Relaxed structures from a DFT study of star-C4 adsorbed on Ru(0001)

They can include metastable forms and reference structures, such as a clean host or a free molecule. Learned potentials proposed many of the starting structures, and made any amorphous part.

A slab (C4Ru64), relaxed in rev-vdW-DF2 with the first 32 atoms held:
68
Lattice="10.8425 0 0 -5.4212 9.3898 0 0 0 22.5" pbc="T T F"
Ru 0 1.565 6
Ru 2.711 1.565 6
Ru 5.421 1.565 6
Ru 8.132 1.565 6
Ru -1.355 3.912 6
Ru 1.355 3.912 6
Ru 4.066 3.912 6
Ru 6.777 3.912 6
Ru -2.711 6.26 6
Ru 0 6.26 6
Ru 2.711 6.26 6
Ru 5.421 6.26 6
Ru -4.066 8.607 6
Ru -1.355 8.607 6
Ru 1.355 8.607 6
Ru 4.066 8.607 6
Ru 1.355 0.783 8.138
Ru 4.066 0.783 8.138
Ru 6.777 0.783 8.138
Ru 9.487 0.783 8.138
Ru 0 3.13 8.138
Ru 2.711 3.13 8.138
Ru 5.421 3.13 8.138
Ru 8.132 3.13 8.138
Ru -1.355 5.477 8.138
Ru 1.355 5.477 8.138
Ru 4.066 5.477 8.138
Ru 6.777 5.477 8.138
Ru -2.711 7.825 8.138
Ru 0 7.825 8.138
Ru 2.711 7.825 8.138
Ru 5.421 7.825 8.138
Ru 0.006 1.47 10.202
Ru -1.431 3.956 10.203
Ru 1.44 3.955 10.202
Ru 2.705 1.568 10.318
Ru 5.426 1.567 10.283
Ru 8.146 1.565 10.315
Ru 4.071 3.909 10.28
Ru 6.785 3.91 10.279
Ru 0.007 6.247 10.315
Ru -2.704 6.254 10.279
Ru 2.714 6.261 10.277
Ru 5.428 6.256 10.282
Ru -4.06 8.605 10.28
Ru -1.354 8.602 10.283
Ru 1.366 8.601 10.281
Ru 4.067 8.604 10.277
Ru 0.002 3.129 12.077
Ru 4.104 5.494 12.34
Ru 6.743 5.497 12.345
Ru 5.426 7.784 12.34
Ru 4.052 0.791 12.351
Ru 6.8 0.789 12.351
Ru 5.423 3.134 12.35
Ru -2.714 7.822 12.35
Ru 0.006 7.802 12.351
Ru 2.713 7.823 12.352
Ru 1.393 0.763 12.456
Ru 9.454 0.765 12.451
Ru 2.747 3.107 12.456
Ru 8.104 3.105 12.455
Ru -1.347 5.514 12.455
Ru 1.354 5.514 12.451
C 0.003 1.695 13.621
C -1.236 3.844 13.623
C 1.244 3.845 13.621
C 0.005 3.127 14.096

A slab (C4Ru64), relaxed in rev-vdW-DF2 with the first 32 atoms held:
68
Lattice="10.8425 0 0 -5.4212 9.3898 0 0 0 22.5" pbc="T T F"
Ru 0 1.565 6
Ru 2.711 1.565 6
Ru 5.421 1.565 6
Ru 8.132 1.565 6
Ru -1.355 3.912 6
Ru 1.355 3.912 6
Ru 4.066 3.912 6
Ru 6.777 3.912 6
Ru -2.711 6.26 6
Ru 0 6.26 6
Ru 2.711 6.26 6
Ru 5.421 6.26 6
Ru -4.066 8.607 6
Ru -1.355 8.607 6
Ru 1.355 8.607 6
Ru 4.066 8.607 6
Ru 1.355 0.783 8.138
Ru 4.066 0.783 8.138
Ru 6.777 0.783 8.138
Ru 9.487 0.783 8.138
Ru 0 3.13 8.138
Ru 2.711 3.13 8.138
Ru 5.421 3.13 8.138
Ru 8.132 3.13 8.138
Ru -1.355 5.477 8.138
Ru 1.355 5.477 8.138
Ru 4.066 5.477 8.138
Ru 6.777 5.477 8.138
Ru -2.711 7.825 8.138
Ru 0 7.825 8.138
Ru 2.711 7.825 8.138
Ru 5.421 7.825 8.138
Ru 6.781 3.827 10.204
Ru -2.635 6.298 10.204
Ru 5.355 6.298 10.205
Ru -0.004 1.557 10.272
Ru 2.728 1.555 10.272
Ru 5.431 1.558 10.262
Ru 8.129 1.558 10.264
Ru -1.363 3.917 10.305
Ru 1.36 3.92 10.272
Ru 4.087 3.914 10.306
Ru 0.004 6.266 10.264
Ru 2.72 6.269 10.262
Ru -4.057 8.588 10.306
Ru -1.345 8.602 10.262
Ru 1.363 8.603 10.292
Ru 4.063 8.595 10.262
Ru 6.779 5.475 12.12
Ru 1.358 0.814 12.336
Ru 4.067 0.781 12.34
Ru 6.78 0.799 12.339
Ru 9.487 0.779 12.334
Ru 0.027 3.114 12.338
Ru 2.685 3.113 12.336
Ru 1.356 5.48 12.334
Ru -0.012 7.814 12.339
Ru 2.72 7.819 12.342
Ru 5.39 3.135 12.476
Ru 8.165 3.137 12.476
Ru -1.344 5.446 12.476
Ru 4.054 5.44 12.479
Ru -2.73 7.851 12.476
Ru 5.448 7.855 12.48
C 5.537 4.764 13.71
C 8.014 4.763 13.708
C 6.776 6.909 13.709
C 6.776 5.479 14.154
